Relaxed point defects in Li3Al3SiTe4Se4 (P2)

Each is one defect in a periodic cell, named by the atoms that it adds and removes. Nearby atoms may have rearranged, and its site needn't be the most stable one. Unless it was free, the lattice is the bulk crystal's, which may come from another functional.

Li in place of one Si atom (Al12Li13Se16Si3Te16, charge -2, atomic moments summing to 0.6 μB), relaxed in r2SCAN+rVV10:
60
Lattice="0.082 10.6853 6.2635 -0.082 10.6853 -6.2635 -11.9422 0 6.2712" pbc="T T T"
Se -1.532 9.661 -4.482
Al -0.09 8.274 -3.138
Al -3.048 10.918 -3.127
Se -4.561 9.659 -1.769
Te -1.635 6.937 -1.557
Te -1.493 12.388 -1.633
Te -7.816 12.112 -1.285
Se -4.51 14.688 -1.221
Al -0.05 5.312 -0.254
Si -3.022 2.867 -0.024
Li -3.127 8.518 0.048
Li -9.015 8.618 0.005
Si -2.987 13.554 0.031
Al -0.001 15.998 -0.011
Li -6.053 10.648 0.054
Al -5.963 16 0.258
Se -1.5 4 1.23
Te -10.219 12.117 1.292
Se -1.478 14.663 1.366
Te -4.518 1.701 1.636
Te -4.48 6.691 1.612
Te -4.462 12.266 1.609
Se -7.242 14.74 1.638
Te -4.375 17.625 1.56
Se -1.476 9.509 1.759
Se -7.406 9.46 1.901
Al 0.016 8.124 3.045
Li -2.963 4.934 3.136
Al -9.018 10.792 3.113
Al -2.967 10.787 3.132
Li -8.843 15.847 3.107
Li -2.965 15.87 3.135
Al -5.918 18.959 3.145
Li -9.115 5.165 3.164
Al -5.945 8.124 3.221
Se -10.467 9.474 4.511
Se -4.453 9.507 4.51
Se -10.714 4.056 4.633
Te -1.449 6.695 4.656
Te -7.488 12.271 4.665
Te -1.474 12.262 4.656
Te -7.356 6.632 4.774
Te -7.377 17.551 4.773
Se -10.396 14.696 4.926
Se -4.45 14.662 4.906
Li -2.802 8.525 6.222
Li -11.932 10.679 6.248
Li -8.931 3.566 6.259
Li -8.933 8.293 6.269
Li -5.939 10.681 6.29
Si -8.933 13.538 6.269
Al -5.929 15.998 6.279
Se -7.477 14.702 7.614
Te -10.516 6.634 7.759
Te -10.494 17.558 7.759
Te -10.38 12.27 7.871
Se -7.401 9.476 8.029
Al -8.855 10.789 9.426
Se -10.466 9.459 10.639
Li -11.819 10.645 12.487

Al in place of one Se atom (Al13Li12Se15Si4Te16, charge +1), relaxed in r2SCAN+rVV10:
60
Lattice="0.082 10.6853 6.2635 -0.082 10.6853 -6.2635 -11.9422 0 6.2712" pbc="T T T"
Se -1.405 9.611 -4.526
Al -2.901 10.892 -3.194
Se -4.427 9.641 -1.804
Te -1.488 6.782 -1.609
Te -1.366 12.306 -1.466
Se -4.454 14.663 -1.356
Al -0.152 16.025 -0.273
Si -3.023 2.899 -0.033
Al -0.045 5.392 0.032
Li -9.109 8.354 0.004
Li -3.009 8.399 0
Li -5.966 10.674 0.002
Si -2.984 13.622 0.051
Se -1.549 4.029 1.323
Se -1.521 14.781 1.312
Se -7.364 14.775 1.388
Te -4.58 6.729 1.515
Te -4.48 17.581 1.521
Te -4.439 1.665 1.649
Te -4.481 12.341 1.581
Se -7.533 9.506 1.689
Se -1.5 9.576 1.768
Te -10.431 12.647 2.085
Li -8.763 16.093 2.935
Al -11.922 8.149 3.043
Li -9.02 4.926 3.066
Li -3.003 5.183 3.098
Al -6.023 8.213 3.07
Al -2.985 10.867 3.12
Li -3.015 15.859 3.11
Al -0.042 8.327 3.199
Al -8.871 10.757 3.207
Al -5.913 19 3.16
Se -10.434 9.437 4.441
Se -4.504 9.535 4.399
Te -7.453 6.706 4.635
Te -1.45 12.376 4.616
Te -1.612 6.93 4.675
Te -7.252 12.074 4.705
Al -10.974 14.019 4.701
Te -7.388 17.524 4.713
Te -7.545 1.645 4.852
Se -4.437 14.677 4.896
Se -10.432 4.007 5.085
Si -8.957 13.298 6.058
Al -5.845 5.403 6.204
Al -5.983 15.95 6.228
Li -8.863 8.401 6.311
Li -2.922 8.65 6.274
Li -11.82 10.51 6.347
Li -11.876 0.311 6.369
Li -5.811 10.545 6.392
Si -8.9 3.027 6.45
Se -7.57 14.598 7.402
Te -10.492 17.278 7.709
Te -10.526 6.836 7.906
Te -10.41 12.268 7.885
Se -7.406 9.604 8.162
Al -8.945 10.864 9.509
Se -10.47 9.598 10.857

Al in place of one Se atom (Al13Li12Se15Si4Te16, charge +3), loosely relaxed in r2SCAN+rVV10:
60
Lattice="0.082 10.6853 6.2635 -0.082 10.6853 -6.2635 -11.9422 0 6.2712" pbc="T T T"
Se -1.451 9.531 -4.551
Al -3.028 10.705 -3.248
Se -4.457 9.514 -1.77
Te -1.42 12.49 -1.677
Te -1.439 6.744 -1.625
Se -4.503 14.724 -1.385
Li -0.024 10.527 -0.085
Si -3.066 13.597 -0.083
Si -2.971 2.875 0.008
Li -2.964 8.336 0.003
Li -8.91 8.418 -0.047
Li -5.943 10.755 -0.011
Al -0.471 16.709 0.178
Se -1.342 14.703 1.186
Se -1.48 4.026 1.292
Se -7.452 14.658 1.266
Te -4.567 6.775 1.552
Te -4.437 12.432 1.614
Te -4.412 17.39 1.556
Te -4.426 1.688 1.709
Se -7.459 9.59 1.727
Se -1.471 9.595 1.744
Te -10.488 12.46 1.704
Li -3.074 5.009 2.965
Li -8.933 15.598 3.043
Al -11.919 8.246 3.138
Al -5.984 8.289 3.112
Al -8.954 10.862 3.08
Al -2.941 10.894 3.133
Al -5.889 18.832 3.147
Li -8.953 5.08 3.203
Li -3.025 15.724 3.298
Se -4.54 9.689 4.447
Te -1.648 6.887 4.48
Se -10.416 9.542 4.456
Te -7.447 1.634 4.633
Te -7.471 12.425 4.575
Te -1.411 12.392 4.612
Te -7.445 17.349 4.628
Te -7.423 6.81 4.682
Se -10.419 3.973 4.922
Se -4.467 14.609 4.997
Al -11.457 13.674 6.083
Al -11.894 5.339 6.248
Al -5.925 5.381 6.237
Li -3.044 8.565 6.23
Li -11.886 0.183 6.283
Si -8.921 2.883 6.254
Li -8.922 8.391 6.319
Li -5.968 10.832 6.321
Si -8.943 13.486 6.278
Al -5.967 15.996 6.277
Se -7.528 14.675 7.594
Te -10.398 17.451 7.76
Te -10.429 6.717 7.903
Te -10.334 12.084 7.894
Se -7.324 9.482 8.088
Al -11.891 8.294 9.337
Al -8.787 10.624 9.568
Se -10.438 9.493 10.829

Al in place of one Se atom (Al13Li12Se15Si4Te16, charge -1), relaxed in r2SCAN+rVV10:
60
Lattice="0.082 10.6853 6.2635 -0.082 10.6853 -6.2635 -11.9422 0 6.2712" pbc="T T T"
Se -1.364 9.687 -4.472
Al -3.006 10.838 -3.147
Se -4.585 9.54 -1.853
Te -1.486 6.846 -1.525
Te -1.605 12.284 -1.431
Se -4.472 14.676 -1.36
Li -6.164 10.847 -0.158
Al -0.195 15.9 -0.073
Si -3.034 2.871 -0.028
Al -0.007 5.309 0.009
Li -9.093 8.347 -0.026
Li -2.979 8.585 -0.019
Si -3.127 13.564 0.113
Li -11.688 11.26 0.268
Se -7.491 14.522 1.095
Se -1.591 4.019 1.324
Se -1.696 14.729 1.439
Te -4.544 6.918 1.473
Te -4.58 17.506 1.472
Te -4.473 1.598 1.608
Se -7.65 9.673 1.741
Te -4.59 12.254 1.66
Se -1.388 9.586 1.809
Te -10.508 12.938 2.669
Li -8.835 15.436 2.925
Al -6.091 8.312 3.034
Li -9.061 4.931 3.07
Li -3.022 5.239 3.098
Al -11.917 8.203 3.123
Al -2.967 10.826 3.128
Al -6.046 18.882 3.096
Li -3.047 15.977 3.173
Al -8.953 10.938 3.372
Te -7.389 1.779 4.285
Se -4.465 9.462 4.404
Te -7.46 6.7 4.546
Se -10.404 9.411 4.556
Te -7.507 17.342 4.614
Te -1.515 6.868 4.729
Te -1.451 12.302 4.671
Te -7.137 12.079 4.815
Se -10.496 4.026 4.94
Se -4.412 14.717 4.907
Al -10.818 13.992 5.068
Si -8.646 13.581 6.135
Si -9.055 2.543 6.162
Al -5.979 5.29 6.162
Al -5.903 16.076 6.222
Li -8.974 8.146 6.292
Li -2.864 8.578 6.332
Li -11.842 10.647 6.28
Li -5.791 10.416 6.408
Se -7.282 14.724 7.594
Te -10.338 12.43 7.744
Te -10.529 17.32 7.76
Te -10.495 6.634 8.014
Se -7.502 9.414 7.988
Al -8.884 10.854 9.318
Al -11.881 8.276 9.497
Se -10.397 9.683 10.795

Al in place of one Se atom (Al13Li12Se15Si4Te16, charge -3), relaxed in r2SCAN+rVV10:
60
Lattice="0.082 10.6853 6.2635 -0.082 10.6853 -6.2635 -11.9422 0 6.2712" pbc="T T T"
Se -1.675 9.618 -4.477
Al -0.136 8.296 -3.189
Al -3.393 10.657 -3.049
Te -1.74 12.338 -1.805
Te -1.433 6.69 -1.63
Se -4.412 9.208 -1.467
Se -4.593 14.716 -1.344
Li -9.011 8.403 -0.051
Li -6.009 10.656 -0.093
Li -0.047 10.901 -0.058
Si -3.082 13.562 -0.085
Al -0.039 16.039 -0.045
Al -5.999 16.054 0.096
Li -2.861 8.126 0.16
Si -2.89 2.595 0.277
Se -1.562 14.671 1.207
Se -1.358 4.184 1.349
Se -7.544 14.761 1.429
Te -10.582 6.792 1.563
Te -10.571 12.347 1.624
Te -4.491 12.299 1.57
Te -4.538 6.609 1.652
Se -1.4 9.535 1.707
Se -7.475 9.543 1.806
Te -4.428 17.238 1.759
Li -9.014 5.084 3.136
Al -5.946 8.202 3.118
Al -9.026 10.873 3.094
Al -2.846 10.896 3.068
Li -2.865 5.021 3.166
Li -9.005 15.879 3.191
Al -5.96 18.901 3.237
Li -2.938 15.437 3.308
Se -4.342 9.502 4.368
Se -10.552 9.597 4.437
Te -1.344 12.486 4.435
Te -7.561 12.456 4.554
Te -7.531 1.698 4.737
Te -7.405 6.731 4.683
Te -1.412 6.82 4.657
Te -7.388 17.329 4.808
Se -10.495 14.69 4.924
Se -10.388 4.1 5.032
Se -4.391 14.467 5.129
Li -5.912 10.752 5.787
Li -8.786 8.638 6.067
Li -0.071 10.838 6.2
Si -9.033 13.549 6.303
Al -5.911 15.836 6.301
Si -8.932 2.925 6.353
Al -11.825 5.482 6.355
Li -3.054 8.339 6.372
Se -7.517 14.627 7.632
Te -10.267 7 7.826
Al -7.135 9.707 7.943
Te -10.532 12.469 7.975
Te -5.186 11.681 8.171
Al -11.831 8.323 9.422
Al -8.873 10.822 9.379
Se -10.455 9.626 10.852

Al in place of one Se atom (Al13Li12Se15Si4Te16, charge +2, atomic moments summing to 0.5 μB), relaxed in r2SCAN+rVV10:
60
Lattice="0.082 10.6853 6.2635 -0.082 10.6853 -6.2635 -11.9422 0 6.2712" pbc="T T T"
Se -1.405 9.598 -4.544
Al -2.922 10.868 -3.226
Se -4.422 9.639 -1.805
Te -1.497 6.766 -1.623
Te -1.388 12.309 -1.487
Se -4.459 14.665 -1.352
Al -0.157 16.068 -0.153
Si -3.019 2.901 -0.033
Al -0.05 5.389 0.025
Li -9.091 8.396 -0.015
Li -2.999 8.401 -0.012
Li -5.96 10.681 -0.005
Si -2.994 13.619 0.043
Se -1.545 4.026 1.323
Se -1.489 14.725 1.327
Se -7.366 14.755 1.385
Te -4.56 6.753 1.528
Te -4.47 17.556 1.531
Te -4.444 1.679 1.648
Te -4.483 12.35 1.584
Se -7.524 9.524 1.7
Se -1.509 9.575 1.775
Te -10.454 12.615 2.06
Li -8.713 16.138 2.898
Li -9.02 4.942 3.125
Li -3.036 5.129 3.068
Al -11.936 8.153 3.055
Al -6.025 8.22 3.08
Al -2.983 10.882 3.127
Li -3.014 15.824 3.116
Al -0.028 8.327 3.178
Al -8.898 10.749 3.2
Al -5.9 18.99 3.16
Se -4.518 9.564 4.424
Se -10.437 9.43 4.451
Te -7.45 6.716 4.647
Te -1.582 6.85 4.629
Te -1.446 12.385 4.615
Al -11.022 13.94 4.647
Te -7.283 12.155 4.666
Te -7.384 17.533 4.724
Te -7.545 1.654 4.837
Se -4.445 14.672 4.902
Se -10.445 3.991 5.083
Al -5.85 5.401 6.213
Si -8.908 13.33 6.153
Al -5.948 15.985 6.229
Li -8.866 8.392 6.314
Li -2.917 8.605 6.273
Li -11.843 10.501 6.329
Li -11.891 0.306 6.355
Si -8.904 3.023 6.44
Li -5.834 10.582 6.412
Se -7.557 14.647 7.442
Te -10.448 17.305 7.721
Te -10.524 6.827 7.894
Te -10.421 12.278 7.872
Se -7.405 9.588 8.154
Al -8.927 10.853 9.504
Se -10.48 9.613 10.839

Al in place of one Se atom (Al13Li12Se15Si4Te16, charge -2, atomic moments summing to 0.3 μB), loosely relaxed in r2SCAN+rVV10:
60
Lattice="0.082 10.6853 6.2635 -0.082 10.6853 -6.2635 -11.9422 0 6.2712" pbc="T T T"
Se -1.413 9.693 -4.486
Al -3.07 10.821 -3.147
Se -4.553 9.45 -1.836
Te -1.47 6.805 -1.537
Te -1.621 12.284 -1.513
Se -4.465 14.718 -1.384
Al -0.162 15.897 -0.194
Li -6.099 10.748 -0.121
Si -3.039 2.877 -0.025
Li -9.074 8.314 0.008
Li -2.935 8.534 0.001
Si -3.104 13.578 0.062
Li -11.662 11.267 0.248
Se -7.483 14.574 1.134
Se -1.595 4.037 1.323
Se -1.673 14.747 1.37
Te -4.573 6.92 1.489
Te -4.556 17.479 1.48
Te -4.503 1.604 1.59
Te -4.563 12.272 1.629
Se -7.658 9.678 1.743
Se -1.363 9.623 1.789
Te -10.53 12.965 2.533
Li -8.916 15.423 2.998
Li -9.069 4.961 3.055
Li -3.002 5.285 3.097
Al -11.952 8.21 3.097
Al -6.104 8.337 3.052
Al -2.951 10.845 3.111
Al -6.034 18.83 3.113
Li -3.024 15.92 3.162
Al -9.013 10.975 3.331
Te -7.215 1.72 4.343
Se -4.471 9.508 4.4
Se -10.457 9.448 4.524
Te -7.471 6.736 4.578
Te -7.507 17.318 4.635
Te -1.522 6.939 4.715
Te -1.449 12.333 4.658
Te -7.231 12.082 4.824
Se -4.43 14.718 4.919
Se -10.441 3.998 4.967
Al -10.911 13.931 4.984
Si -8.961 2.509 6.178
Al -5.973 5.3 6.166
Si -8.804 13.541 6.154
Al -11.913 5.29 6.277
Li -8.999 8.225 6.296
Li -2.892 8.592 6.339
Li -11.794 10.794 6.266
Al -5.94 16.035 6.265
Li -5.852 10.44 6.394
Se -7.338 14.691 7.602
Te -10.563 17.317 7.744
Te -10.275 12.327 7.894
Te -10.488 6.657 8.005
Se -7.475 9.387 8.036
Al -8.794 10.848 9.43
Al -11.86 8.316 9.496
Se -10.362 9.655 10.858

Al in place of one Te atom (Al13Li12Se16Si4Te15, charge +1), loosely relaxed in r2SCAN+rVV10:
60
Lattice="0.082 10.6853 6.2635 -0.082 10.6853 -6.2635 -11.9422 0 6.2712" pbc="T T T"
Se -1.484 9.528 -4.483
Al -0.078 8.074 -3.166
Al -3.012 10.808 -3.133
Se -4.547 9.627 -1.744
Te -1.632 6.7 -1.608
Te -1.485 12.277 -1.628
Se -4.512 14.646 -1.363
Al -0.027 15.973 -0.196
Al -0.034 5.385 -0.054
Si -3.003 13.536 -0.055
Si -2.896 2.782 0.03
Al -5.931 5.311 0.004
Li -9.029 8.425 0.004
Li -3.039 8.427 -0.006
Li -6.081 10.734 0.086
Se -1.452 14.649 1.202
Se -1.273 3.835 1.365
Se -7.492 14.816 1.37
Te -4.433 1.626 1.623
Te -4.521 6.77 1.613
Te -4.481 12.387 1.62
Te -4.479 17.477 1.589
Se -1.493 9.574 1.744
Se -7.629 9.585 1.833
Al -10.38 12.957 2.372
Li -2.968 15.653 3.044
Li -2.947 4.989 3.074
Li -8.928 5.075 3.095
Al -0.008 8.248 3.079
Al -6.041 8.274 3.127
Al -2.977 10.862 3.11
Li -8.812 16.071 3.094
Al -5.925 18.984 3.154
Al -9.23 10.766 3.256
Se -4.483 9.57 4.449
Te -7.445 12.233 4.548
Te -1.48 6.754 4.606
Se -10.536 9.28 4.564
Te -1.367 12.307 4.603
Te -7.422 6.759 4.7
Se -10.318 14.632 4.652
Te -7.325 17.519 4.765
Se -10.465 4.118 4.899
Te -7.728 1.644 4.969
Se -4.303 14.636 5.004
Li -0.049 10.492 6.106
Al -5.875 5.363 6.248
Li -2.94 8.431 6.24
Li -11.929 10.628 6.247
Si -8.859 13.492 6.152
Li -8.845 8.414 6.349
Li -5.905 10.705 6.27
Si -9.164 3.127 6.497
Se -7.438 14.652 7.499
Te -10.467 17.335 7.728
Te -10.486 6.791 7.814
Te -10.399 12.351 7.779
Se -7.365 9.645 8.122
Al -8.926 10.922 9.439
Se -10.408 9.501 10.699

Al in place of one Te atom (Al13Li12Se16Si4Te15, charge +3), relaxed in r2SCAN+rVV10:
60
Lattice="0.082 10.6853 6.2635 -0.082 10.6853 -6.2635 -11.9422 0 6.2712" pbc="T T T"
Se -1.768 9.558 -4.275
Al -0.055 8.365 -3.059
Al -3.169 10.896 -2.875
Se -4.73 9.512 -1.659
Te -1.548 12.452 -1.555
Te -1.374 6.786 -1.476
Se -4.474 14.736 -1.22
Si -2.711 2.704 -0.036
Li -3.143 8.234 0.005
Li -0.051 10.773 -0.023
Li -5.957 10.862 0.146
Si -2.969 13.671 0.13
Al -6.076 15.987 0.061
Al -0.002 16.22 0.053
Li -0.201 20.974 0.107
Li -9.155 9.152 0.269
Al -5.388 4.366 0.825
Se -1.269 3.873 1.318
Te -10.382 12.003 1.329
Se -7.649 14.592 1.266
Se -1.441 14.836 1.391
Te -10.523 7.1 1.509
Te -4.411 1.748 1.604
Te -4.395 6.546 1.745
Se -1.533 9.532 1.655
Te -4.43 12.463 1.77
Te -4.667 17.349 1.771
Se -7.275 9.542 1.89
Li -9.837 14.584 2.642
Al -0.101 8.205 2.993
Li -9.058 5.366 3.089
Al -8.85 10.844 3.148
Al -2.951 10.8 3.133
Al -6.112 18.982 3.117
Al -5.882 8.111 3.238
Li -2.895 15.86 3.23
Li -2.721 4.942 3.271
Al -8.612 18.376 3.324
Te -7.316 1.588 4.508
Se -4.416 9.516 4.527
Se -10.48 9.719 4.493
Te -7.459 12.573 4.531
Te -1.227 12.082 4.63
Te -1.457 6.904 4.743
Se -10.371 3.905 4.755
Te -7.452 6.759 4.765
Se -4.211 14.532 5.036
Se -10.214 15.16 5.014
Li -5.878 10.923 6.042
Si -8.865 2.769 6.055
Al -11.842 5.155 6.117
Li -8.995 8.497 6.143
Si -8.936 13.685 6.223
Li -3.09 8.376 6.435
Se -7.558 14.784 7.672
Se -7.374 9.674 7.811
Te -10.503 12.472 7.766
Te -10.388 6.714 7.859
Al -8.829 11.058 9.129
Se -10.17 9.401 10.418

Al in place of one Te atom (Al13Li12Se16Si4Te15, charge +5), loosely relaxed in r2SCAN+rVV10:
60
Lattice="0.082 10.6853 6.2635 -0.082 10.6853 -6.2635 -11.9422 0 6.2712" pbc="T T T"
Se -1.432 9.561 -4.585
Al -2.959 10.853 -3.287
Al -0.053 8.184 -3.181
Se -4.531 9.676 -1.915
Te -1.271 12.366 -1.865
Te -1.719 7.004 -1.611
Se -4.489 14.477 -1.477
Te -8.795 11.831 -0.555
Si -2.86 13.562 -0.153
Si -2.961 2.798 -0.051
Al -0.17 5.682 -0.098
Li -3.073 8.713 0.041
Li -5.962 10.659 -0.024
Al -0.021 16.132 -0.037
Li -8.89 8.202 0.117
Se -7.615 14.025 0.848
Se -1.401 14.638 1.206
Se -1.537 4.216 1.33
Te -4.26 12.211 1.434
Te -4.403 6.785 1.487
Te -4.602 17.219 1.543
Te -4.44 1.688 1.587
Te -10.493 6.655 1.641
Se -7.375 9.375 1.841
Se -1.286 9.586 1.786
Al -11.574 14.137 2.645
Al -5.894 18.938 3.047
Li -8.914 4.896 3.075
Li -8.337 15.537 3.07
Li -2.828 15.721 3.066
Li -3.059 5.209 3.195
Al -5.814 8.1 3.184
Al 0.023 8.213 3.19
Al -2.846 10.813 3.161
Al -8.689 10.315 3.507
Te -7.515 12.41 4.373
Se -4.411 9.563 4.479
Te -7.407 6.618 4.623
Se -10.483 9.367 4.613
Te -1.299 12.363 4.623
Te -7.311 17.475 4.644
Te -1.493 6.866 4.759
Se -10.334 14.892 4.779
Se -4.284 14.646 4.87
Se -10.67 4.24 4.963
Al -5.896 5.159 6.084
Li 0.071 10.563 6.101
Li -5.875 10.867 6.127
Si -8.891 13.525 6.163
Al -5.79 16.02 6.169
Li -11.826 10.798 6.283
Li -8.832 8.158 6.408
Li -3.049 8.431 6.367
Si -9.871 3.263 6.821
Se -7.391 14.666 7.415
Te -10.386 12.513 7.916
Se -7.304 9.642 7.964
Te -10.462 6.498 8.06
Al -8.895 10.836 9.212
Se -10.133 9.465 10.759

Al in place of one Te atom (Al13Li12Se16Si4Te15, charge -1), relaxed in r2SCAN+rVV10:
60
Lattice="0.082 10.6853 6.2635 -0.082 10.6853 -6.2635 -11.9422 0 6.2712" pbc="T T T"
Se -1.629 9.537 -4.412
Al -0.061 8.285 -3.076
Al -3.091 10.851 -3.073
Se -4.605 9.593 -1.711
Te -1.546 6.767 -1.573
Te -1.541 12.346 -1.594
Se -4.513 14.712 -1.302
Si -2.935 2.815 0.017
Li -3.051 8.412 0.007
Si -3.022 13.589 0.014
Al -6.025 16.043 0.046
Al -5.978 5.316 0.054
Li -9.018 8.57 0.057
Li -6.078 10.729 0.094
Al -10.468 11.836 1.081
Se -1.346 3.874 1.304
Se -7.546 14.739 1.317
Se -1.507 14.709 1.322
Te -10.575 6.856 1.548
Te -4.476 1.667 1.642
Te -4.471 6.723 1.638
Te -4.509 12.381 1.638
Te -4.515 17.462 1.631
Se -1.501 9.556 1.736
Se -7.462 9.581 1.88
Al -0.003 8.179 3.03
Li -2.889 4.966 3.107
Li -8.93 5.298 3.096
Al -2.967 10.873 3.115
Al -9.133 11.003 3.098
Li -2.969 15.759 3.141
Al -5.941 8.272 3.152
Li -8.919 15.81 3.162
Al -5.987 18.936 3.188
Se -4.433 9.584 4.501
Se -10.498 9.537 4.556
Te -1.399 12.289 4.628
Te -1.447 6.745 4.66
Te -7.382 6.835 4.738
Te -7.468 12.316 4.717
Te -7.572 1.59 4.779
Se -10.387 4.147 4.795
Te -7.412 17.465 4.781
Se -10.41 14.689 4.959
Se -4.359 14.667 4.999
Li -0.114 10.39 6.085
Al -11.923 5.313 6.171
Si -9.118 2.951 6.333
Li -8.956 8.442 6.298
Li -2.952 8.395 6.278
Li -11.93 10.732 6.286
Li -5.939 10.71 6.298
Si -8.912 13.571 6.307
Al -11.938 16.041 6.255
Se -7.442 14.713 7.651
Te -10.462 6.704 7.805
Te -10.423 12.36 7.911
Se -7.396 9.552 8.087
Al -8.925 10.847 9.426
Se -10.434 9.434 10.639

Al in place of one Te atom (Al13Li12Se16Si4Te15, charge -3), relaxed in r2SCAN+rVV10:
60
Lattice="0.082 10.6853 6.2635 -0.082 10.6853 -6.2635 -11.9422 0 6.2712" pbc="T T T"
Al -2.68 10.951 -3.26
Te -0.741 12.443 -2.44
Se -4.349 9.833 -1.783
Te -1.59 6.761 -1.711
Se -4.633 14.634 -1.251
Te -7.867 12.185 -1.187
Li -0.007 10.875 -0.269
Al -0.018 5.413 -0.177
Si -3.041 13.187 -0.174
Si -2.982 2.92 -0.07
Li -3.019 8.43 -0.039
Al -5.958 5.396 0.091
Li -9.085 8.716 0.124
Al -6.102 15.926 0.094
Li -5.973 10.767 0.197
Si -9.47 13.536 0.367
Se -1.491 14.564 1.134
Se -1.507 4.123 1.182
Se -7.673 14.742 1.432
Te -4.348 1.691 1.636
Al -10.905 11.96 1.645
Se -1.551 19.97 1.635
Te -4.444 6.763 1.686
Se -1.538 9.682 1.688
Te -4.576 17.403 1.66
Te -4.641 12.489 1.839
Se -7.434 9.556 1.939
Al -0.094 8.246 2.99
Li -2.92 15.592 2.958
Al -11.963 8.207 3.075
Al -9.157 10.914 3.129
Al -3.082 10.916 3.121
Li -3.037 4.827 3.191
Li -8.953 5.164 3.167
Al -5.961 8.237 3.233
Li -8.84 16.098 3.188
Al -5.789 19.08 3.249
Se -10.457 9.338 4.545
Te -1.408 6.621 4.552
Se -4.399 9.502 4.567
Te -1.447 12.342 4.585
Te -7.427 6.783 4.786
Te -7.422 12.208 4.754
Se -10.446 4.066 4.9
Se -10.189 14.782 4.948
Se -4.44 14.758 4.945
Te -7.299 17.704 4.877
Li -0.091 10.545 6.128
Li -2.96 8.131 6.194
Al -11.92 15.922 6.21
Si -8.803 13.561 6.307
Li -8.867 8.484 6.362
Li -5.84 10.707 6.363
Se -7.349 14.7 7.682
Te -10.508 6.807 7.763
Te -10.432 17.424 7.767
Te -10.368 12.336 7.863
Se -7.324 9.627 8.201
Al -8.948 10.863 9.504
Se -10.533 9.468 10.65

Al in place of one Te atom (Al13Li12Se16Si4Te15, charge +2, atomic moments summing to 0.5 μB), loosely relaxed in r2SCAN+rVV10:
60
Lattice="0.082 10.6853 6.2635 -0.082 10.6853 -6.2635 -11.9422 0 6.2712" pbc="T T T"
Se -1.479 9.523 -4.512
Al -0.078 8.07 -3.197
Al -2.998 10.803 -3.153
Se -4.522 9.61 -1.767
Te -1.602 6.692 -1.622
Te -1.474 12.276 -1.641
Se -4.544 14.628 -1.368
Al -0.076 16.01 -0.17
Si -3.008 13.54 -0.068
Si -2.899 2.782 0.031
Al -5.919 5.316 -0.001
Al -0.04 5.383 -0.03
Li -9.055 8.395 -0.012
Li -3.023 8.416 -0.02
Li -0.011 10.647 0.003
Li -6.008 10.688 0.079
Se -1.462 14.64 1.203
Se -1.294 3.854 1.378
Se -7.513 14.804 1.4
Te -4.433 1.633 1.631
Te -4.5 6.766 1.609
Te -4.478 12.381 1.601
Te -4.487 17.461 1.582
Se -1.509 9.577 1.748
Se -7.605 9.554 1.798
Al -10.413 13.074 2.545
Li -2.971 15.647 3.046
Li -8.949 5.001 3.106
Li -2.968 4.975 3.079
Al -6.023 8.236 3.135
Al -0.025 8.257 3.082
Al -2.99 10.865 3.115
Li -8.823 16.14 3.088
Al -5.92 18.981 3.143
Al -9.091 10.688 3.283
Se -10.559 9.35 4.531
Se -4.519 9.586 4.451
Te -7.455 12.333 4.478
Te -1.505 6.761 4.599
Te -1.379 12.315 4.594
Te -7.454 6.734 4.686
Se -10.315 14.693 4.68
Te -7.315 17.529 4.77
Te -7.691 1.594 4.977
Se -10.48 4.026 4.97
Se -4.306 14.634 5.001
Li -0.045 10.525 6.097
Al -5.885 5.365 6.238
Li -2.961 8.448 6.23
Si -8.872 13.516 6.171
Li -8.843 8.427 6.334
Li -5.911 10.738 6.267
Si -9.083 3.063 6.479
Se -7.42 14.64 7.499
Te -10.452 17.31 7.741
Te -10.491 6.823 7.798
Te -10.403 12.363 7.789
Se -7.364 9.644 8.104
Al -8.929 10.9 9.423
Se -10.412 9.505 10.699

Al in place of one Te atom (Al13Li12Se16Si4Te15, charge -2, atomic moments summing to 0.3 μB), relaxed in r2SCAN+rVV10:
60
Lattice="0.082 10.6853 6.2635 -0.082 10.6853 -6.2635 -11.9422 0 6.2712" pbc="T T T"
Se -1.544 9.362 -4.652
Al -2.713 10.949 -3.277
Te -0.829 12.496 -2.385
Se -4.346 9.817 -1.8
Te -1.619 6.76 -1.723
Te -7.863 12.215 -1.22
Se -4.629 14.599 -1.246
Li -0.028 10.87 -0.253
Al -0.045 5.446 -0.161
Si -2.995 2.926 -0.069
Si -3.02 13.2 -0.148
Li -3.021 8.428 -0.027
Al -5.967 5.378 0.076
Li -9.04 8.615 0.082
Al -6.1 15.905 0.082
Li -5.969 10.778 0.183
Se -1.484 14.57 1.147
Se -1.516 4.127 1.186
Se -7.702 14.712 1.433
Te -4.368 1.685 1.621
Te -4.571 17.387 1.643
Te -4.452 6.744 1.673
Se -1.526 9.671 1.703
Te -4.623 12.476 1.841
Se -7.443 9.52 1.917
Al -10.81 12.196 1.902
Al -0.086 8.257 3.028
Li -2.937 15.568 2.962
Li -8.942 5.146 3.144
Al -11.969 8.175 3.074
Al -3.064 10.898 3.13
Li -3.041 4.833 3.197
Al -5.949 8.211 3.233
Al -9.127 10.792 3.164
Li -8.868 16.095 3.18
Al -5.789 19.066 3.229
Te -1.42 6.632 4.563
Se -10.483 9.317 4.563
Se -4.4 9.493 4.565
Te -1.443 12.366 4.589
Te -7.443 12.194 4.708
Te -7.431 6.764 4.783
Te -7.295 17.67 4.84
Se -10.476 4.091 4.891
Se -4.453 14.738 4.933
Se -10.209 14.773 4.927
Li -2.939 8.161 6.214
Li -0.015 10.645 6.159
Al -11.93 15.927 6.2
Li -5.851 10.709 6.339
Si -8.827 13.54 6.282
Li -8.855 8.476 6.37
Si -9.368 2.909 6.562
Se -7.364 14.672 7.647
Te -10.515 6.822 7.777
Te -10.429 17.409 7.764
Te -10.39 12.332 7.851
Se -7.318 9.628 8.188
Al -8.941 10.868 9.476
Se -10.504 9.491 10.682
